Relaxed crystal structures

LiAgGa2O4 (Pc), relaxed in HSE06:
{"group": "Pn", "cell": {"a": 5.285, "b": 5.53, "c": 6.793, "beta": 89.79}, "sites": [["Ag", "2a", 0.497, 0.1775, 0.125], ["Li", "2a", 0.4948, 0.6565, 0.3737], ["Ga", "2a", -0.0056, 0.8113, 0.1325], ["Ga", "2a", -0.006, 0.3255, 0.3818], ["O", "2a", 0.9352, 0.1399, 0.1568], ["O", "2a", 0.8658, 0.6327, 0.3395], ["O", "2a", 0.3413, 0.7698, 0.1152], ["O", "2a", 0.3405, 0.3335, 0.4193]]}

LiCuGa2O4 (Pc), relaxed in HSE06:
{"group": "Pn", "cell": {"a": 5.164, "b": 5.448, "c": 6.469, "beta": 89.92}, "sites": [["Cu", "2a", 0.497, 0.1766, 0.125], ["Li", "2a", 0.4887, 0.6655, 0.379], ["Ga", "2a", -0.0084, 0.8272, 0.1307], ["Ga", "2a", -0.0083, 0.3305, 0.3808], ["O", "2a", 0.9014, 0.1543, 0.1453], ["O", "2a", 0.8724, 0.6494, 0.3556], ["O", "2a", 0.3482, 0.8008, 0.1177], ["O", "2a", 0.3491, 0.3249, 0.4024]]}

CuGaO2 (Pna21), no spin, relaxed in HSE06:
{"group": "Pna2_1", "cell": {"a": 5.481, "b": 6.637, "c": 5.273}, "sites": [["Cu", "4a", 0.0396, 0.127, 0], ["Ga", "4a", 0.0781, 0.6241, 0.0104], ["O", "4a", 0.0552, 0.6002, 0.3588], ["O", "4a", 0.0993, 0.151, 0.4124]]}

CuInGaO4 (P2/m), relaxed in HSE06:
{"group": "P2/m", "cell": {"a": 5.872, "b": 3.354, "c": 8.401, "beta": 103.32}, "sites": [["In", "1a", 0, 0, 0], ["In", "1e", 0.5, 0.5, 0], ["Ga", "2m", 0.2087, 0, 0.636], ["Cu", "2n", 0.7153, 0.5, 0.6427], ["O", "2m", 0.1138, 0, 0.3852], ["O", "2n", 0.6477, 0.5, 0.3939], ["O", "2m", 0.2951, 0, 0.8706], ["O", "2n", 0.7895, 0.5, 0.8784]]}

LiAgGaAlO4 (Pc), relaxed in HSE06:
{"group": "Pn", "cell": {"a": 5.227, "b": 5.446, "c": 6.736, "beta": 89.9}, "sites": [["Ag", "2a", 0.497, 0.1735, 0.125], ["Li", "2a", 0.4953, 0.6559, 0.3724], ["Al", "2a", -0.0051, 0.8098, 0.1323], ["Ga", "2a", -0.0057, 0.3252, 0.3814], ["O", "2a", 0.9384, 0.1289, 0.1588], ["O", "2a", 0.8725, 0.6384, 0.3332], ["O", "2a", 0.3287, 0.763, 0.1137], ["O", "2a", 0.3434, 0.3255, 0.4254]]}

NaAgGaAlO4 (Pc), relaxed in HSE06:
{"group": "Pn", "cell": {"a": 5.38, "b": 5.532, "c": 7.022, "beta": 90.25}, "sites": [["Ag", "2a", 0.497, 0.1832, 0.125], ["Na", "2a", 0.4952, 0.6787, 0.3791], ["Al", "2a", 0.0045, 0.8119, 0.128], ["Ga", "2a", 0.0035, 0.3126, 0.377], ["O", "2a", 0.9333, 0.1196, 0.1685], ["O", "2a", 0.9251, 0.6327, 0.3272], ["O", "2a", 0.3255, 0.7789, 0.0874], ["O", "2a", 0.3403, 0.2914, 0.4263]]}

KAgGa2O4 (Pc), relaxed in HSE06:
{"group": "Pn", "cell": {"a": 5.559, "b": 5.631, "c": 7.489, "beta": 90.15}, "sites": [["Ag", "2a", 0.497, 0.1868, 0.125], ["K", "2a", 0.4947, 0.6993, 0.3817], ["Ga", "2a", 0.0028, 0.8081, 0.1304], ["Ga", "2a", 0.0052, 0.2972, 0.3797], ["O", "2a", 0.9106, 0.1129, 0.1895], ["O", "2a", 0.9594, 0.6182, 0.3313], ["O", "2a", 0.3248, 0.7972, 0.0725], ["O", "2a", 0.3308, 0.2594, 0.4247]]}

NaAgGa2O4 (P-3m1), relaxed in HSE06:
{"group": "P-3m1", "cell": {"a": 2.987, "c": 11.521}, "sites": [["Na", "1a", 0, 0, 0], ["Ag", "1b", 0, 0, 0.5], ["Ga", "2d", "1/3", "2/3", 0.7684], ["O", "2d", "1/3", "2/3", 0.1401], ["O", "2c", 0, 0, 0.3179]]}

NaAgGa2O4 (P21), relaxed in HSE06:
{"group": "P2_1", "cell": {"a": 7.133, "b": 5.41, "c": 5.615, "beta": 90.17}, "sites": [["Ag", "2a", 0.1117, 0.497, 0.443], ["Na", "2a", 0.3738, 0.5041, 0.9281], ["Ga", "2a", 0.1272, 0.0119, 0.0558], ["Ga", "2a", 0.3766, 0.0153, 0.5644], ["O", "2a", 0.1755, 0.9317, 0.3717], ["O", "2a", 0.3376, 0.9332, 0.8795], ["O", "2a", 0.0873, 0.3486, 0.0352], ["O", "2a", 0.4136, 0.353, 0.5451]]}
